Relaxed structures: ZnO/Mg0.0625Cd0.1875Zn0.75O on ZnO(10−10)

Each layer is strained to the substrate's lattice, and an alloy is one quasirandom cell.

Bulk Mg0.0625Cd0.1875Zn0.75O, strained in its (10-10) plane (3 Cd, 1 Mg, 16 O and 12 Zn atoms), relaxed in r2SCAN+rVV10:
32
Lattice="10.428 0 0 0 6.456 0 0 -3.228 5.8592" pbc="T T T"
O 0.631 1.481 0.91
Zn 3.957 4.884 0.95
O 5.953 4.861 0.923
Zn 9.037 4.852 0.94
O 0.559 4.969 0.891
Zn 3.876 1.585 0.978
Zn 9.11 1.577 0.971
O 5.844 1.613 1.101
O 3.406 3.256 1.839
Mg 1.275 -0.021 1.94
Zn 6.548 3.243 1.927
O 3.25 -0.018 1.972
Zn 6.492 0.003 1.989
O 8.471 -0.009 1.994
Cd 1.236 3.244 1.973
O 8.551 3.212 1.962
O 0.712 -0.006 3.836
O 5.758 0.144 3.796
O 6.087 3.154 3.807
Zn 3.79 0.014 3.886
Zn 9.164 0.002 3.86
Cd 3.907 3.213 3.916
Zn 9.078 3.19 3.894
O 0.63 3.203 4.035
Zn 1.213 -1.6 4.918
O 8.702 -1.608 4.899
Cd 6.528 -1.521 4.93
Zn 1.224 1.568 4.933
Zn 6.528 1.596 4.879
O 8.503 1.564 4.889
O 3.207 -1.503 4.996
O 3.19 1.503 5.015

A superlattice of the two layers (6 Cd, 2 Mg, 64 O and 56 Zn atoms), relaxed in r2SCAN:
128
Lattice="10.428 0 0 0 6.456 0 0 0 22.9023" pbc="T T T"
Zn 9.148 1.601 0.922
O 0.625 4.812 0.935
Zn 3.902 4.811 0.933
O 5.894 4.83 0.86
Zn 9.083 4.817 0.876
O 0.689 1.618 0.955
Zn 3.825 1.638 0.976
O 5.791 1.615 1.107
O 8.467 3.21 1.847
O 8.473 6.439 1.83
Zn 1.29 3.235 1.893
O 3.256 3.251 1.932
Zn 6.493 3.254 1.917
Zn 1.284 6.426 1.852
O 3.26 6.428 1.863
Zn 6.495 6.423 1.884
O 0.644 3.211 3.747
Zn 9.101 3.207 3.724
O 0.654 6.435 3.722
Zn 3.891 6.436 3.731
O 5.869 6.427 3.75
Zn 9.107 6.435 3.71
Zn 3.899 3.219 3.779
O 5.873 3.23 3.775
Zn 1.285 1.592 4.662
O 3.263 1.591 4.676
Zn 6.5 1.592 4.676
O 8.476 1.589 4.66
Zn 1.282 4.824 4.671
O 3.256 4.837 4.689
Zn 6.511 4.836 4.704
O 8.484 4.827 4.664
O 0.653 1.609 6.524
Zn 3.897 1.607 6.539
O 5.874 1.605 6.544
Zn 9.106 1.599 6.534
O 0.652 4.818 6.531
Zn 3.896 4.824 6.545
Zn 9.108 4.822 6.538
O 5.871 4.829 6.558
Zn 1.289 6.442 7.434
Zn 1.286 3.211 7.478
O 3.264 3.215 7.487
Zn 6.503 3.215 7.489
O 8.48 3.211 7.486
O 3.264 6.446 7.459
Zn 6.505 6.445 7.478
O 8.477 6.44 7.472
Zn 3.895 0.002 9.314
O 0.665 3.231 9.347
Zn 9.113 6.448 9.342
O 0.651 6.454 9.28
O 5.87 6.453 9.338
Zn 3.884 3.235 9.36
O 5.864 3.242 9.352
Zn 9.116 3.23 9.357
Zn 1.282 1.588 10.249
O 3.264 1.599 10.268
Zn 6.507 1.615 10.25
O 8.478 1.608 10.283
O 8.472 4.842 10.298
Zn 1.285 4.868 10.256
O 3.269 4.866 10.282
Zn 6.5 4.852 10.291
O 0.593 1.469 12.069
Zn 3.951 1.564 12.114
O 5.925 1.611 12.122
Zn 3.951 4.917 12.133
O 0.593 5.002 12.075
Zn 9.066 1.584 12.16
O 5.932 4.869 12.184
Zn 9.065 4.879 12.178
O 3.4 3.236 12.933
Mg 1.281 0.011 13.132
Cd 1.224 3.233 13.117
Zn 6.561 3.216 13.068
O 3.252 0.016 13.152
Zn 6.5 0.036 13.153
O 8.475 0.009 13.215
O 8.566 3.228 13.161
O 6.067 3.139 14.945
O 0.719 0.015 15.022
O 5.764 0.174 14.959
Cd 3.886 3.218 15.029
Zn 3.8 0.033 15.064
Zn 9.17 0.026 15.067
Zn 9.102 3.205 15.079
O 0.658 3.22 15.199
Zn 1.234 1.587 16.12
Zn 6.532 1.613 16.055
O 8.508 1.593 16.077
Zn 1.23 4.874 16.092
Cd 6.517 4.928 16.055
O 8.696 4.859 16.074
O 3.225 4.954 16.149
O 3.198 1.526 16.183
O 0.576 1.744 17.941
O 0.643 4.731 17.946
O 5.952 1.64 17.952
Zn 9.052 1.64 17.979
Zn 3.957 1.651 17.982
Zn 3.888 4.826 17.995
Zn 9.116 4.82 17.994
O 5.857 4.858 18.104
O 3.406 0.027 18.884
Zn 6.555 0.026 18.953
Mg 1.29 3.224 18.961
O 3.258 3.221 18.983
Zn 6.495 3.247 18.998
O 8.473 3.237 19.005
O 8.562 6.453 18.989
Cd 1.234 0.024 19.051
O 0.717 3.221 20.847
O 5.779 3.362 20.813
O 6.103 6.396 20.839
Zn 3.812 3.244 20.884
Zn 9.169 3.242 20.857
Zn 9.086 6.433 20.915
Cd 3.924 6.444 20.971
O 0.641 6.434 21.131
O 8.714 1.637 21.901
Zn 6.543 4.82 21.889
O 8.519 4.8 21.885
Zn 1.23 1.655 21.965
O 3.217 1.748 22.017
Cd 6.536 1.714 21.991
O 3.192 4.711 22.023
Zn 1.234 4.769 21.972
